Relaxed structures from a DFT study of N on O's site in HfZrO4 (P-1)

They can include metastable forms and reference structures, such as a clean host or a free molecule. Learned potentials proposed many of the starting structures, and made any amorphous part.

A periodic cell (Hf24NO95Zr24, atomic moments summing to 0.7 μB), relaxed in r2SCAN:
144
Lattice="4.2063 -10.4216 -5.2528 -4.2767 -10.3946 5.2606 -6.9153 -0.0147 -10.4522" pbc="T T T"
Zr -3.603 -10.647 -14.176
O -2.536 -9.067 -12.973
O -4.323 -11.301 -12.257
O -4.312 -6.094 -12.259
Zr -0.905 -10.212 -11.981
Hf -3.144 -7.613 -11.557
Hf -3.157 -12.814 -11.547
O -4.88 -13.88 -11.264
O -4.866 -8.681 -11.265
O -6.759 -16.881 -10.575
O -6.719 -11.697 -10.563
O -1.59 -11.721 -10.574
O -6.701 -6.493 -10.561
O -6.68 -1.286 -10.565
O -2.044 -9.144 -10.353
O -3.89 -6.96 -9.652
O -3.928 -17.389 -9.632
O -3.909 -12.162 -9.647
Hf -5.695 -18.399 -9.376
Hf -5.629 -13.232 -9.362
Hf -5.611 -8.03 -9.363
Hf -0.479 -8.031 -9.388
Hf -5.592 -2.823 -9.365
Zr -2.73 -15.851 -8.94
Zr -7.874 -15.831 -8.922
Zr -7.846 -10.638 -8.925
Zr -2.708 -10.645 -8.943
Zr -7.825 -5.433 -8.92
Zr -2.696 -5.44 -8.946
O -4.464 -14.756 -8.663
O 0.686 -9.551 -8.692
O -4.442 -9.546 -8.661
O -4.426 -4.338 -8.66
O -1.123 -11.78 -7.965
O -1.108 -6.576 -7.972
O -6.213 -1.352 -7.953
O -6.289 -16.961 -7.946
O -6.261 -11.77 -7.948
O -6.244 -6.569 -7.947
O -6.767 -14.257 -7.711
O -1.631 -14.271 -7.733
O -6.75 -9.058 -7.715
O -1.612 -9.063 -7.735
O -6.727 -3.845 -7.714
O -3.444 -16.491 -7.017
O -8.561 -11.277 -6.996
O -3.426 -11.292 -7.021
O 1.703 -11.289 -7.04
O -8.538 -6.065 -6.99
O -3.415 -6.09 -7.024
Zr -0.03 -10.197 -6.76
Zr -5.181 -15.397 -6.737
Zr -5.158 -10.193 -6.742
Zr -5.147 -4.99 -6.737
Hf -2.271 -18.007 -6.321
Hf -7.396 -12.798 -6.298
Hf -2.26 -12.807 -6.317
Hf -7.388 -7.606 -6.296
Hf -2.243 -7.602 -6.319
O 1.16 -8.673 -6.056
O -9.143 -8.623 -6.055
O -3.999 -19.074 -6.049
O -9.117 -13.867 -6.004
O -3.979 -13.884 -6.03
O -3.958 -8.675 -6.034
O -3.946 -3.482 -6.023
O -5.845 -16.896 -5.328
O -0.707 -16.899 -5.348
O -5.809 -11.708 -5.334
O -0.69 -11.693 -5.348
O -5.817 -6.49 -5.326
O -0.674 -6.491 -5.349
O -6.306 -14.337 -5.096
O -1.169 -14.341 -5.117
O -6.269 -9.141 -5.111
O -1.155 -9.137 -5.118
O -6.274 -3.935 -5.098
O -1.131 -3.937 -5.113
O -3.03 -17.362 -4.42
O -3.006 -12.159 -4.414
O 2.12 -12.156 -4.434
O -8.146 -12.137 -4.39
O 2.134 -6.952 -4.439
O -2.994 -6.95 -4.418
O -2.973 -1.758 -4.405
Hf -4.723 -13.239 -4.127
Hf 0.399 -13.226 -4.149
Hf -4.714 -8.023 -4.136
Hf 0.414 -8.025 -4.149
Hf -4.7 -2.823 -4.129
Zr -1.833 -15.841 -3.711
Zr -6.89 -10.664 -3.687
Zr -1.818 -10.634 -3.708
Zr -1.801 -5.432 -3.706
O -3.564 -14.749 -3.423
O 1.565 -14.742 -3.444
N -8.665 -9.536 -3.44
O -3.553 -9.54 -3.424
O 1.576 -9.541 -3.446
O -3.533 -4.338 -3.423
O -0.252 -16.97 -2.735
O -5.323 -11.792 -2.692
O -0.234 -11.767 -2.732
O -5.349 -6.564 -2.714
O -0.216 -6.563 -2.731
O -0.763 -19.459 -2.5
O -5.872 -14.266 -2.474
O -0.742 -14.257 -2.498
O -5.855 -9.056 -2.483
O -0.724 -9.052 -2.497
O -0.707 -3.848 -2.494
O -2.56 -16.486 -1.791
O -2.531 -11.275 -1.779
O -2.52 -6.077 -1.784
O -7.646 -11.295 -1.743
Zr -4.288 -15.389 -1.498
Zr 0.844 -15.382 -1.523
Zr -4.264 -10.185 -1.495
Zr 0.86 -10.187 -1.522
Zr -4.25 -4.978 -1.503
Zr 0.876 -4.98 -1.517
Hf -1.398 -17.997 -1.088
Hf -1.372 -12.795 -1.08
Hf -1.353 -7.591 -1.08
Hf -1.336 -2.383 -1.081
Hf -6.498 -12.804 -1.049
O -3.093 -13.868 -0.791
O -3.075 -8.661 -0.795
O -3.058 -3.457 -0.797
O -4.93 -11.68 -0.08
O -0.315 -19.532 0.116
O -0.284 -14.321 0.121
O -5.396 -9.123 0.135
O -0.267 -9.126 0.119
O -0.246 -3.92 0.121
O -2.121 -12.147 0.824
O -2.102 -6.941 0.825
Hf -3.846 -13.212 1.114
Hf -3.826 -8.013 1.107
Zr -6.062 -10.621 1.548
O -2.682 -14.725 1.821
O -2.667 -9.537 1.8
O -4.477 -11.752 2.529
Zr -3.382 -10.167 3.731

A periodic cell (Hf24NO95Zr24, charge +2, atomic moments summing to 0.7 μB), relaxed in r2SCAN:
144
Lattice="4.2063 -10.4216 -5.2528 -4.2767 -10.3946 5.2606 -6.9153 -0.0147 -10.4522" pbc="T T T"
Zr -3.601 -10.669 -14.191
O -2.346 -9.066 -12.993
O -4.29 -11.304 -12.268
O -4.341 -6.102 -12.257
Zr -0.977 -10.294 -11.897
Hf -3.178 -12.852 -11.545
Hf -3.156 -7.597 -11.535
O -4.873 -13.925 -11.258
O -4.836 -8.706 -11.259
O -6.748 -16.908 -10.582
O -6.717 -11.715 -10.563
O -1.602 -11.72 -10.565
O -6.703 -6.515 -10.552
O -6.701 -1.323 -10.566
O -2.06 -9.169 -10.343
O -3.916 -12.178 -9.653
O -3.89 -6.964 -9.658
O -3.96 -17.393 -9.648
Hf -5.64 -13.24 -9.361
Hf -5.608 -8.043 -9.367
Hf -0.491 -8.035 -9.398
Hf -5.583 -2.847 -9.369
Hf -5.793 -18.267 -9.336
Zr -7.926 -15.795 -8.916
Zr -2.742 -15.848 -8.924
Zr -2.72 -10.663 -8.922
Zr -7.841 -10.641 -8.909
Zr -7.831 -5.462 -8.922
Zr -2.686 -5.442 -8.946
O -4.47 -14.759 -8.654
O -4.438 -9.554 -8.657
O 0.67 -9.558 -8.707
O -4.424 -4.353 -8.662
O -1.123 -11.803 -7.965
O -1.107 -6.587 -7.979
O -6.187 -1.347 -7.959
O -6.339 -16.924 -7.919
O -6.274 -11.761 -7.948
O -6.234 -6.569 -7.93
O -6.775 -14.254 -7.718
O -1.633 -14.297 -7.73
O -1.611 -9.077 -7.734
O -6.736 -9.049 -7.695
O -6.733 -3.86 -7.712
O 1.694 -11.321 -7.068
O -3.463 -16.512 -7.028
O -8.618 -11.353 -7.035
O -3.421 -11.308 -7.018
O -8.605 -6.233 -7.009
O -3.404 -6.083 -7.022
Zr -5.129 -10.191 -6.75
Zr -0.038 -10.215 -6.763
Zr -5.18 -15.388 -6.731
Zr -5.121 -4.975 -6.747
Hf -2.293 -18.037 -6.336
Hf -7.413 -12.821 -6.307
Hf -2.246 -12.826 -6.313
Hf -7.274 -7.576 -6.288
Hf -2.226 -7.604 -6.326
O -4.04 -19.107 -6.12
O 1.164 -8.701 -6.053
O -3.963 -3.441 -6.055
O -9.125 -13.895 -5.997
O -3.969 -13.895 -6.029
O -3.937 -8.671 -6.039
O -8.829 -9.051 -5.63
O -0.718 -16.92 -5.355
O -5.849 -16.909 -5.33
O -5.796 -11.714 -5.343
O -0.681 -11.71 -5.346
O -5.814 -6.491 -5.33
O -0.658 -6.488 -5.348
O -1.171 -14.359 -5.114
O -6.298 -14.348 -5.105
O -6.203 -9.144 -5.109
O -1.144 -9.143 -5.116
O -6.263 -3.94 -5.092
O -1.159 -3.916 -5.139
O -3.021 -1.712 -4.481
O -3.043 -17.39 -4.442
O -8.118 -12.18 -4.401
O -3.004 -12.166 -4.42
O 2.113 -12.158 -4.433
O 2.15 -6.96 -4.447
O -2.983 -6.944 -4.429
N -8.68 -9.521 -4.318
Hf -4.706 -13.263 -4.134
Hf 0.391 -13.246 -4.139
Hf -4.673 -8.027 -4.122
Hf 0.42 -8.033 -4.143
Hf -4.698 -2.844 -4.121
Zr -6.82 -10.694 -3.774
Zr -1.847 -15.864 -3.722
Zr -1.806 -10.65 -3.712
Zr -1.793 -5.432 -3.716
O -3.569 -14.767 -3.427
O 1.583 -14.748 -3.414
O -3.534 -9.535 -3.41
O 1.629 -9.521 -3.432
O -3.525 -4.331 -3.426
O -0.268 -16.988 -2.737
O -5.337 -11.801 -2.709
O -0.222 -11.776 -2.727
O -5.36 -6.583 -2.718
O -0.215 -6.566 -2.732
O -0.779 -19.488 -2.518
O -5.878 -14.263 -2.484
O -0.741 -14.271 -2.503
O -5.868 -9.086 -2.503
O -0.699 -9.068 -2.498
O -0.722 -3.842 -2.507
O -7.712 -11.216 -1.892
O -2.572 -16.501 -1.799
O -2.542 -11.302 -1.807
O -2.533 -6.114 -1.811
Zr -4.297 -15.39 -1.502
Zr 0.834 -15.395 -1.538
Zr -4.259 -10.195 -1.499
Zr 0.87 -10.198 -1.517
Zr -4.255 -5.011 -1.504
Zr 0.851 -4.99 -1.509
Hf -1.429 -18.017 -1.106
Hf -6.524 -12.781 -1.091
Hf -1.374 -12.795 -1.086
Hf -1.35 -7.604 -1.083
Hf -1.373 -2.422 -1.077
O -3.089 -13.884 -0.784
O -3.063 -3.493 -0.777
O -3.041 -8.725 -0.745
O -4.96 -11.682 -0.099
O -0.261 -19.525 0.074
O -0.294 -14.335 0.114
O -5.397 -9.128 0.122
O -0.252 -9.138 0.126
O -0.256 -3.946 0.123
O -2.165 -12.084 0.791
O -2.13 -6.911 0.782
Hf -3.863 -13.208 1.082
Hf -3.828 -8.009 1.104
Zr -6.099 -10.614 1.521
O -2.701 -14.703 1.825
O -2.585 -9.398 1.979
O -4.476 -11.739 2.52
Zr -3.461 -10.277 3.686

A periodic cell (Hf24NO95Zr24, charge +5), relaxed in r2SCAN:
144
Lattice="4.2063 -10.4216 -5.2528 -4.2767 -10.3946 5.2606 -6.9153 -0.0147 -10.4522" pbc="T T T"
Zr -3.636 -10.649 -14.218
O -2.217 -9.136 -13.093
O -4.302 -11.328 -12.295
O -4.348 -6.122 -12.267
Zr -1.062 -10.498 -11.956
Hf -3.244 -12.886 -11.562
Hf -3.162 -7.596 -11.555
O -4.861 -13.995 -11.204
O -4.765 -8.762 -11.244
O -6.773 -16.919 -10.584
O -1.669 -11.784 -10.558
O -6.701 -11.732 -10.568
O -6.678 -6.507 -10.568
O -6.691 -1.287 -10.56
O -1.841 -9.164 -10.405
O -3.991 -17.255 -9.749
O -3.947 -12.174 -9.668
O -3.852 -6.964 -9.694
Hf -5.768 -18.273 -9.459
Hf -5.648 -13.245 -9.355
Hf -5.599 -8.036 -9.364
Hf -5.596 -2.839 -9.396
Hf -0.531 -7.966 -9.271
Zr -2.704 -15.776 -9.051
Zr -7.969 -15.816 -8.947
Zr -2.736 -10.674 -8.922
Zr -7.823 -10.649 -8.928
Zr -7.813 -5.449 -8.932
Zr -2.711 -5.423 -8.935
O 0.695 -9.489 -8.772
O -4.407 -4.311 -8.66
O -4.446 -14.767 -8.565
O -4.394 -9.516 -8.631
O -1.132 -11.794 -7.982
O -6.233 -6.57 -7.951
O -6.215 -1.392 -7.95
O -6.381 -16.908 -7.947
O -6.263 -11.765 -7.942
O -1.127 -6.571 -7.949
O -1.661 -14.306 -7.755
O -6.81 -14.222 -7.707
O -6.715 -9.07 -7.7
O -1.623 -9.064 -7.734
O -6.735 -3.874 -7.726
N -4.318 -18.098 -7.51
O -3.688 -17.011 -7.202
O -3.45 -11.353 -7.054
O -8.607 -11.335 -7.059
O 1.668 -11.317 -7.099
O -8.62 -6.229 -7.069
O -3.43 -6.101 -7.048
Zr -0.052 -10.22 -6.775
Zr -5.137 -5 -6.767
O -4.024 -19.012 -6.684
Zr -5.358 -15.304 -6.729
Zr -5.139 -10.194 -6.749
Hf -2.258 -12.842 -6.323
Hf -7.441 -12.749 -6.293
Hf -7.374 -7.626 -6.297
Hf -2.261 -7.603 -6.292
O 1.142 -8.72 -6.06
O -3.968 -3.432 -6.062
O -3.935 -14.046 -6.002
O -9.098 -13.884 -5.97
O -3.966 -8.69 -5.997
O -8.969 -8.897 -5.688
O -5.8 -16.902 -5.352
O -0.703 -11.707 -5.369
O -5.781 -11.731 -5.328
O -5.828 -6.512 -5.338
O -0.693 -6.48 -5.341
O -1.16 -14.355 -5.133
O -6.336 -14.318 -5.104
O -6.274 -9.16 -5.052
O -1.165 -9.141 -5.121
O -6.26 -3.951 -5.125
O -1.165 -3.89 -5.136
O -3.062 -17.39 -4.631
O -3.025 -12.177 -4.454
O 2.098 -12.121 -4.476
O 2.089 -6.92 -4.497
O -3.032 -1.682 -4.492
O -8.187 -11.992 -4.408
O -3.025 -6.921 -4.425
Hf 0.404 -13.235 -4.154
Hf 0.397 -8.033 -4.151
Hf -4.687 -13.297 -4.139
Hf -4.689 -8.028 -4.126
Hf -4.679 -2.824 -4.131
Zr -1.831 -15.837 -3.706
Zr -6.741 -10.717 -3.735
Zr -1.804 -10.658 -3.735
Zr -1.78 -5.424 -3.712
O -3.555 -14.776 -3.407
O 1.596 -14.714 -3.41
O -3.543 -9.553 -3.421
O 1.632 -9.484 -3.417
O -3.52 -4.307 -3.429
O -0.276 -16.986 -2.732
O -5.349 -11.809 -2.718
O -0.215 -11.784 -2.741
O -0.217 -6.564 -2.733
O -5.455 -6.532 -2.668
O -5.865 -14.268 -2.481
O -0.755 -14.297 -2.515
O -5.817 -9.076 -2.455
O -0.709 -9.077 -2.506
O -0.723 -3.849 -2.506
O -2.625 -16.569 -1.878
O -7.707 -11.143 -1.866
O -2.531 -11.339 -1.836
O -2.544 -6.116 -1.827
Zr 0.832 -15.419 -1.558
Zr -4.287 -15.382 -1.48
Zr -4.177 -10.227 -1.492
Zr 0.864 -10.202 -1.526
Zr 0.855 -4.976 -1.509
Zr -4.197 -4.935 -1.523
Hf -1.451 -18.04 -1.119
Hf -6.507 -12.806 -1.054
Hf -1.358 -12.82 -1.082
Hf -1.332 -7.593 -1.099
Hf -1.334 -2.379 -1.102
Hf -6.129 -7.63 -0.959
O -3.072 -13.909 -0.769
O -3.038 -3.462 -0.79
O -3.04 -8.706 -0.75
O -4.957 -11.668 -0.097
O -4.804 -6.452 -0.07
O -0.335 -19.498 0.096
O -0.292 -14.346 0.116
O -0.218 -9.132 0.11
O -0.246 -3.916 0.109
O -5.339 -9.109 0.161
O -2.157 -12.079 0.77
O -2.09 -6.907 0.769
Hf -3.851 -13.186 1.104
Hf -3.725 -8.014 1.171
Zr -6.065 -10.623 1.563
O -2.694 -14.679 1.85
O -2.543 -9.412 1.956
O -4.474 -11.744 2.528
O -4.939 -9.067 2.756
Zr -3.376 -10.186 3.767

A periodic cell (Hf24NO95Zr24, charge +4, atomic moments summing to 0.8 μB), relaxed in r2SCAN:
144
Lattice="4.2063 -10.4216 -5.2528 -4.2767 -10.3946 5.2606 -6.9153 -0.0147 -10.4522" pbc="T T T"
Zr -3.621 -10.64 -14.2
O -2.242 -9.125 -13.057
O -4.298 -11.314 -12.277
O -4.357 -6.112 -12.253
Zr -1.048 -10.442 -11.911
Hf -3.165 -7.594 -11.552
Hf -3.228 -12.872 -11.548
O -4.864 -13.973 -11.207
O -4.792 -8.739 -11.244
O -6.761 -16.915 -10.57
O -6.702 -11.722 -10.557
O -6.688 -6.499 -10.559
O -1.652 -11.771 -10.545
O -6.685 -1.276 -10.55
O -1.936 -9.171 -10.364
O -4.009 -17.204 -9.772
O -3.94 -12.169 -9.655
O -3.871 -6.956 -9.68
Hf -5.737 -18.261 -9.412
Hf -5.606 -8.029 -9.357
Hf -5.592 -2.826 -9.375
Hf -5.643 -13.241 -9.341
Hf -0.522 -7.966 -9.321
Zr -2.713 -15.806 -9.015
Zr -7.96 -15.811 -8.935
Zr -2.738 -10.663 -8.912
Zr -7.829 -10.64 -8.917
Zr -7.818 -5.444 -8.928
Zr -2.711 -5.423 -8.932
O 0.681 -9.502 -8.78
O -4.437 -14.744 -8.561
O -4.413 -9.52 -8.627
O -4.407 -4.304 -8.645
O -1.135 -11.794 -7.969
O -1.116 -6.573 -7.964
O -6.397 -16.896 -7.949
O -6.264 -11.759 -7.933
O -6.233 -6.56 -7.941
O -6.197 -1.366 -7.932
O -1.655 -14.307 -7.731
O -6.798 -14.225 -7.696
O -6.726 -9.059 -7.69
O -1.618 -9.057 -7.73
O -6.734 -3.86 -7.715
N -4.27 -18.178 -7.485
O -3.702 -16.957 -7.181
O 1.673 -11.302 -7.089
O -8.621 -6.22 -7.08
O -8.604 -11.329 -7.046
O -3.45 -11.338 -7.029
O -3.422 -6.091 -7.034
Zr -0.051 -10.208 -6.773
Zr -5.14 -4.993 -6.752
Zr -5.324 -15.333 -6.729
Zr -5.145 -10.186 -6.739
O -4.043 -18.987 -6.415
Hf -7.431 -12.755 -6.286
Hf -2.258 -12.835 -6.312
Hf -7.379 -7.609 -6.285
Hf -2.251 -7.6 -6.298
O 1.146 -8.707 -6.058
O -3.931 -14.037 -5.991
O -9.096 -13.877 -5.958
O -3.963 -8.679 -6.002
O -3.969 -3.433 -6.047
O -8.959 -8.888 -5.672
O -0.699 -11.698 -5.361
O -5.833 -16.901 -5.341
O -5.783 -11.725 -5.32
O -5.823 -6.513 -5.324
O -0.687 -6.477 -5.341
O -6.327 -14.323 -5.096
O -1.154 -14.347 -5.115
O -1.162 -9.137 -5.117
O -6.264 -3.951 -5.106
O -1.162 -3.889 -5.126
O -6.27 -9.155 -5.046
O -3.044 -17.357 -4.562
O 2.108 -12.119 -4.459
O 2.096 -6.923 -4.476
O -3.028 -1.69 -4.475
O -3.019 -12.176 -4.439
O -8.183 -11.989 -4.403
O -3.01 -6.926 -4.416
Hf -4.689 -13.294 -4.132
Hf 0.407 -13.227 -4.143
Hf -4.682 -8.024 -4.119
Hf 0.4 -8.028 -4.145
Hf -4.685 -2.83 -4.117
Zr -1.831 -15.84 -3.698
Zr -6.745 -10.709 -3.72
Zr -1.803 -10.653 -3.726
Zr -1.782 -5.42 -3.707
O -3.551 -14.762 -3.39
O 1.593 -14.712 -3.408
O -3.538 -9.553 -3.419
O 1.628 -9.491 -3.416
O -3.523 -4.313 -3.421
O -0.27 -16.981 -2.725
O -5.348 -11.803 -2.712
O -0.214 -11.774 -2.731
O -0.216 -6.559 -2.73
O -5.423 -6.542 -2.665
O -0.738 -19.48 -2.487
O -5.867 -14.261 -2.473
O -0.741 -14.281 -2.497
O -5.813 -9.078 -2.457
O -0.709 -9.069 -2.501
O -0.726 -3.839 -2.497
O -7.711 -11.15 -1.86
O -2.599 -16.535 -1.835
O -2.529 -11.327 -1.822
O -2.535 -6.104 -1.814
Zr -4.283 -15.377 -1.475
Zr 0.835 -15.411 -1.544
Zr -4.187 -10.214 -1.485
Zr 0.863 -10.196 -1.517
Zr 0.855 -4.966 -1.501
Zr -4.203 -4.942 -1.504
Hf -1.438 -18.028 -1.101
Hf -1.357 -12.812 -1.072
Hf -1.335 -7.588 -1.092
Hf -1.333 -2.369 -1.091
Hf -6.516 -12.796 -1.05
Hf -6.201 -7.624 -0.99
O -3.075 -13.895 -0.759
O -3.04 -3.45 -0.785
O -3.042 -8.701 -0.749
O -4.959 -11.662 -0.092
O -4.832 -6.459 -0.074
O -0.32 -19.489 0.119
O -0.289 -14.339 0.128
O -0.23 -9.126 0.119
O -0.242 -3.904 0.12
O -5.357 -9.098 0.157
O -2.156 -12.075 0.784
O -2.1 -6.903 0.773
Hf -3.854 -13.181 1.113
Hf -3.749 -8.005 1.163
Zr -6.066 -10.612 1.56
O -2.694 -14.669 1.862
O -2.558 -9.409 1.955
O -4.474 -11.735 2.536
Zr -3.37 -10.171 3.779

A periodic cell (Hf12NO47Zr12, charge +1), relaxed in r2SCAN:
72
Lattice="-6.0065 5.1987 -5.2178 -6.0416 -5.2094 -5.2139 -3.3502 0.0228 10.493" pbc="T T T"
O -8.6 -0.757 -7.143
Zr -10.333 0.14 -6.584
Hf -7.411 -2.37 -6.359
Hf -7.376 2.787 -6.299
O -9.12 1.738 -6.055
O -10.952 -1.281 -5.255
O -6.365 -3.853 -5.123
O -6.277 1.254 -5.114
O -11.413 1.277 -5.029
O -8.161 -1.662 -4.477
O -8.112 3.473 -4.392
Hf -9.826 -2.805 -4.091
Hf -9.824 2.408 -4.102
Zr -6.95 -0.198 -3.688
Zr -12.082 -0.209 -3.594
O -8.657 0.896 -3.402
O -10.472 -1.351 -2.675
O -5.374 -1.323 -2.684
O -5.268 3.871 -2.701
O -5.643 -3.846 -2.497
O -5.837 1.376 -2.476
O -10.94 1.395 -2.431
O -7.671 -0.906 -1.784
O -7.581 4.347 -1.785
O -12.778 -0.923 -1.71
O -2.509 -0.855 -1.746
Zr -9.364 0.231 -1.484
Zr -4.244 0.232 -1.492
Zr -14.485 0.168 -1.317
Hf -6.461 -2.366 -1.032
Hf -6.469 2.808 -1.046
O -8.158 1.744 -0.753
O -3.096 1.81 -0.827
O -8.13 -3.491 -0.709
O -10.038 -1.256 -0.071
O -4.905 -1.269 -0.072
O -10.454 1.317 0.144
O -5.363 1.29 0.166
N -13.144 0.697 0.592
O -7.231 -1.698 0.829
O -7.226 3.51 0.845
O -12.294 -1.866 0.911
Hf -8.928 -2.823 1.183
Hf -8.912 2.408 1.164
Zr -11.18 -0.209 1.425
Zr -0.863 -0.216 1.516
Zr -6.024 -0.213 1.573
O -2.559 0.947 1.838
O -7.739 0.904 1.866
O -7.732 -4.242 1.996
O -9.598 -1.347 2.537
O -4.409 -1.322 2.546
O -9.542 3.858 2.598
O -10.109 1.359 2.744
O -10.091 -3.846 2.807
O -4.904 1.349 2.777
O -6.778 -0.94 3.482
Zr -8.506 0.234 3.737
Zr -3.296 0.26 3.745
Hf -5.461 -2.307 4.196
Hf -5.559 2.778 4.194
O -7.289 1.717 4.474
O -7.133 -3.549 4.626
O -9.15 -1.272 5.148
O -3.969 -1.242 5.171
O -9.169 3.882 5.203
O -4.43 1.288 5.393
O -6.302 -1.756 6.131
Hf -8.143 -2.679 6.35
Hf -8.031 2.385 6.376
Zr -5.123 -0.191 6.837
O -6.894 0.843 7.074

A periodic cell (Hf12NO47Zr12, charge +2, atomic moments summing to 0.7 μB), relaxed in r2SCAN:
72
Lattice="-6.0065 5.1987 -5.2178 -6.0416 -5.2094 -5.2139 -3.3502 0.0228 10.493" pbc="T T T"
O -8.57 -0.822 -7.087
Zr -10.309 0.193 -6.662
Hf -7.428 -2.354 -6.333
Hf -7.337 2.802 -6.324
O -9.085 1.733 -6.062
O -10.932 -1.267 -5.306
O -6.369 -3.95 -5.134
O -11.402 1.272 -5.094
O -6.247 1.298 -5.114
O -8.113 -1.733 -4.432
O -8.102 3.433 -4.427
Hf -4.983 -2.781 -4.151
Hf -9.834 -2.821 -4.112
Hf -9.828 2.398 -4.147
Zr -12.068 -0.23 -3.669
Zr -6.944 -0.164 -3.705
O -8.67 0.879 -3.427
O -10.471 -1.364 -2.703
O -5.375 -1.344 -2.719
O -5.295 3.888 -2.726
O -5.802 -3.869 -2.519
O -10.972 1.354 -2.494
O -5.802 1.381 -2.499
O -7.637 -0.865 -1.78
O -2.479 -0.826 -1.772
O -7.649 4.309 -1.783
O -12.745 -0.833 -1.725
Zr -14.484 0.216 -1.451
Zr -9.351 0.21 -1.506
Zr -4.246 0.212 -1.513
Hf -6.482 -2.375 -1.056
Hf -6.464 2.81 -1.068
O -3.09 1.791 -0.861
O -8.172 -3.482 -0.781
O -8.178 1.754 -0.785
O -9.982 -1.292 -0.083
O -4.893 -1.271 -0.107
O -10.46 1.242 0.095
O -5.366 1.284 0.141
O -7.19 -1.739 0.844
O -7.225 3.476 0.829
O -12.348 -1.664 0.87
Hf -8.9 -2.809 1.108
Hf -8.921 2.387 1.121
Zr -0.943 -0.263 1.516
Zr -11.014 -0.246 1.538
Zr -6.008 -0.203 1.561
N -12.559 1.41 1.718
O -7.74 0.87 1.834
O -2.645 0.873 1.812
O -7.782 -4.326 1.854
O -4.439 -1.374 2.528
O -9.544 -1.364 2.555
O -9.526 3.865 2.556
O -10.106 -3.84 2.752
O -10.014 1.363 2.763
O -4.93 1.356 2.769
O -6.712 -0.872 3.57
Zr -3.368 0.22 3.741
Zr -8.432 0.258 3.767
Hf -5.567 -2.476 4.111
Hf -5.544 2.837 4.171
O -7.362 -3.393 4.493
O -7.274 1.802 4.454
O -4.209 -1.28 5.206
O -9.169 -1.231 5.155
O -9.118 3.938 5.171
O -4.451 1.311 5.376
Hf -8.017 2.425 6.347
O -6.23 -2.495 6.602
Zr -5.054 -0.106 6.867
O -6.896 0.77 6.965
